Relaxed crystal structures

Fe4F11 (P1), relaxed in r2SCAN+U:
{"group": "P1", "cell": {"a": 5.139, "b": 5.201, "c": 9.569, "alpha": 84.06, "beta": 105.04, "gamma": 117.63}, "sites": [["Fe", "1a", 0, 0, 0], ["Fe", "1a", 0.4713, 0.6708, 0.234], ["Fe", "1a", 0.9202, 0.3273, 0.4706], ["Fe", "1a", 0.3599, -0.0131, 0.698], ["F", "1a", 0.1596, 0.3629, 0.091], ["F", "1a", 0.7237, 0.7147, 0.097], ["F", "1a", 0.3274, 0.9309, 0.1177], ["F", "1a", 0.8057, 0.0019, 0.3378], ["F", "1a", 0.5967, 0.4002, 0.3388], ["F", "1a", 0.1867, 0.5888, 0.3453], ["F", "1a", 0.0166, 0.6485, 0.588], ["F", "1a", 0.6536, 0.0541, 0.5769], ["F", "1a", 0.2583, 0.2875, 0.5882], ["F", "1a", 0.6841, 1.0698, 0.8756], ["F", "1a", 0.0889, -0.075, 0.8391]]}

Fe5F14 (P-1), relaxed in r2SCAN+U:
{"group": "P-1", "cell": {"a": 5.467, "b": 4.935, "c": 9.153, "alpha": 75.64, "beta": 92.36, "gamma": 90.58}, "sites": [["Fe", "1b", 0, 0, 0.5], ["Fe", "2i", 0.3079, 0.1515, 0.2008], ["Fe", "2i", 0.8013, 0.6592, 0.2058], ["F", "2i", 0.3144, 0.934, 0.4008], ["F", "2i", 0.8417, 0.7255, 0.401], ["F", "2i", 0.2418, 0.3849, -0.0004], ["F", "2i", 0.5978, 0.9919, 0.1456], ["F", "2i", 1.0022, 0.3136, 0.2715], ["F", "2i", 0.509, 0.4383, 0.2553], ["F", "2i", 0.0955, 0.8705, 0.1456]]}

FeF3 (C2), relaxed in r2SCAN+U:
{"group": "C2", "cell": {"a": 9.181, "b": 5.414, "c": 11.961, "beta": 108.23}, "sites": [["Fe", "2a", 0, 0, 0], ["Fe", "4c", 0.7449, -0.0056, 0.1928], ["Fe", "4c", 0.4886, -0.013, 0.3824], ["F", "4c", 0.0922, 0.2594, 0.1094], ["F", "4c", 0.1103, 0.7592, 0.1141], ["F", "4c", 0.8324, 0.9892, 0.0654], ["F", "4c", 0.908, 0.2125, 0.2784], ["F", "4c", 0.8648, 0.7113, 0.2675], ["F", "4c", 0.6527, 0.0182, 0.3167], ["F", "2b", 0, 0.7497, 0.5], ["F", "4c", 0.6408, 0.8594, 0.5251]]}

NaFeF4 (P-1), relaxed in r2SCAN+U:
{"group": "P-1", "cell": {"a": 5.358, "b": 5.673, "c": 7.807, "alpha": 91.53, "beta": 89.89, "gamma": 90.12}, "sites": [["Fe", "1a", 0, 0, 0], ["Fe", "1e", 0.5, 0.5, 0], ["Fe", "1b", 0, 0, 0.5], ["Na", "1h", 0.5, 0.5, 0.5], ["Na", "2i", 0.5127, 0.9254, 0.2782], ["F", "2i", 0.0946, 0.023, 0.2393], ["F", "2i", 0.4055, 0.5332, 0.225], ["F", "2i", 0.7166, 0.2133, 0.047], ["F", "2i", 0.2324, 0.2565, 0.9529], ["F", "2i", 0.6983, 0.1685, 0.4673], ["F", "2i", 0.1848, 0.2675, 0.5637]]}
